Relaxed structures: TiN(001) on MoN(0001) (δ-MoN structure)

The metal film is strained to fit the substrate, and the learned potential PET-MAD placed it. DFT then relaxed the substrate's upper half and the film's two nearest planes, with the rest of the film rigid.

The substrate's slab alone (48 Mo and 48 N atoms), relaxed in r2SCAN+rVV10:
96
Lattice="5.7234 0 0 -2.8617 14.8699 0 0 0 30.2983" pbc="T T F"
N 1.433 0.835 5.507
N 4.284 0.833 5.5
N 2.853 3.297 5.509
N 1.422 5.79 5.5
N 4.294 5.792 5.507
N -0.009 8.253 5.509
N -1.439 10.746 5.5
N 1.433 10.748 5.507
N 2.853 13.21 5.509
Mo 2.859 0.045 6.609
Mo 1.474 2.451 6.612
Mo 4.248 2.454 6.607
Mo -0.003 5.002 6.609
Mo -1.388 7.408 6.612
Mo 1.387 7.411 6.607
Mo 2.859 9.958 6.609
Mo -1.475 12.368 6.607
Mo 1.474 12.365 6.612
Mo 5.722 0 6.669
Mo 2.86 4.957 6.669
Mo -0.001 9.913 6.669
N 0.003 3.298 7.914
N 2.865 8.255 7.914
N 0.003 13.212 7.914
N 1.44 0.821 8.093
N 4.271 0.84 8.061
N 2.863 3.303 8.106
N 1.409 5.797 8.061
N 4.302 5.777 8.093
N 0.001 8.26 8.106
N 1.44 10.734 8.093
N -1.452 10.754 8.061
N 2.863 13.216 8.106
Mo 1.321 2.517 9.449
Mo 4.182 7.473 9.449
Mo 1.321 12.43 9.449
Mo 5.654 0.058 9.484
Mo 4.413 2.506 9.453
Mo 0.048 4.83 9.457
Mo 2.792 5.015 9.484
Mo 1.551 7.462 9.453
Mo 2.91 9.787 9.457
Mo -0.07 9.971 9.484
Mo -1.311 12.419 9.453
Mo 0.048 14.743 9.457
N 2.862 1.652 10.747
N 0 6.609 10.747
N 2.862 11.566 10.747
N 0 1.651 10.925
N 1.432 4.131 10.925
N 4.292 4.131 10.925
N 2.862 6.608 10.925
N -1.43 9.088 10.925
N 1.43 9.088 10.925
N 0 11.565 10.925
N -1.432 14.044 10.925
N 1.432 14.044 10.925
Mo 2.843 0.135 12.288
Mo 1.479 2.418 12.268
Mo 4.227 2.41 12.273
Mo 2.889 4.944 12.286
Mo -0.018 5.091 12.288
Mo -1.383 7.374 12.268
Mo 1.365 7.367 12.273
Mo 0.027 9.9 12.286
Mo 2.843 10.048 12.288
Mo -1.497 12.323 12.273
Mo 1.479 12.331 12.268
Mo -2.834 14.857 12.286
N 4.307 0.839 13.703
N -0.009 3.325 13.672
N 1.446 5.795 13.703
N 2.853 8.281 13.672
N -1.416 10.752 13.703
N -0.009 13.238 13.672
N 1.425 0.839 13.761
N 4.287 5.796 13.761
N 1.426 10.753 13.761
Mo 1.454 2.534 14.991
Mo -1.408 7.49 14.991
Mo 1.454 12.447 14.991
Mo 2.899 0.019 15.077
Mo 5.704 0.053 15.108
Mo 4.296 2.472 15.075
Mo 0.038 4.976 15.077
Mo 2.842 5.009 15.108
Mo 1.435 7.429 15.075
Mo 2.899 9.933 15.077
Mo -0.019 9.966 15.108
Mo -1.427 12.386 15.075
N 2.855 3.319 16.066
N -0.007 8.276 16.066
N 2.855 13.232 16.066
N 4.298 0.86 16.213
N 1.437 5.816 16.213
N -1.425 10.773 16.213

The strained film alone (40 N and 40 Ti atoms), relaxed in r2SCAN+rVV10:
80
Lattice="5.7234 0 0 -2.8617 14.8699 0 0 0 30.2983" pbc="T T F"
N -0.034 2.809 18.355
N 2.828 2.809 18.355
N -0.034 5.783 18.355
N 2.828 5.783 18.355
N -0.034 8.757 18.355
N 2.828 8.757 18.355
N -0.034 11.731 18.355
N 2.828 11.731 18.355
N -0.034 14.705 18.355
N 2.828 14.705 18.355
Ti 1.397 1.323 18.523
Ti 4.259 1.323 18.523
Ti 1.397 4.296 18.523
Ti 4.259 4.296 18.523
Ti 1.397 7.271 18.523
Ti 4.259 7.271 18.523
Ti -1.465 10.245 18.523
Ti 1.397 10.245 18.523
Ti -1.465 13.219 18.523
Ti 1.397 13.219 18.523
N 1.397 1.323 20.545
N 4.258 1.323 20.545
Ti -0.034 2.81 20.541
Ti 2.828 2.81 20.541
N 1.397 4.297 20.545
N 4.258 4.297 20.545
Ti -0.034 5.784 20.541
Ti 2.828 5.784 20.541
N 1.397 7.271 20.545
N 4.258 7.271 20.545
Ti -0.034 8.758 20.541
Ti 2.828 8.758 20.541
N -1.465 10.245 20.545
N 1.397 10.245 20.545
Ti -0.034 11.732 20.541
Ti 2.828 11.732 20.541
N -1.465 13.219 20.545
N 1.397 13.219 20.545
Ti -0.034 14.706 20.541
Ti 2.828 14.706 20.541
Ti 1.396 1.322 22.69
Ti 4.258 1.322 22.69
N -0.034 2.809 22.691
N 2.827 2.809 22.691
Ti 1.396 4.296 22.69
Ti 4.258 4.296 22.69
N -0.034 5.783 22.691
N 2.827 5.783 22.691
Ti 1.396 7.27 22.69
Ti 4.258 7.27 22.69
N -0.034 8.757 22.691
N 2.827 8.757 22.691
Ti -1.465 10.244 22.69
Ti 1.396 10.244 22.69
N -0.034 11.731 22.691
N 2.827 11.731 22.691
Ti -1.465 13.218 22.69
Ti 1.396 13.218 22.69
N -0.034 14.705 22.691
N 2.827 14.705 22.691
N 1.396 1.322 24.803
N 4.258 1.322 24.803
Ti -0.034 2.809 24.803
Ti 2.827 2.809 24.803
N 1.396 4.296 24.803
N 4.258 4.296 24.803
Ti -0.034 5.783 24.803
Ti 2.827 5.783 24.803
N 1.396 7.27 24.803
N 4.258 7.27 24.803
Ti -0.034 8.757 24.803
Ti 2.827 8.757 24.803
N -1.465 10.244 24.803
N 1.396 10.244 24.803
Ti -0.034 11.731 24.803
Ti 2.827 11.731 24.803
N -1.465 13.218 24.803
N 1.396 13.218 24.803
Ti -0.034 14.705 24.803
Ti 2.827 14.705 24.803
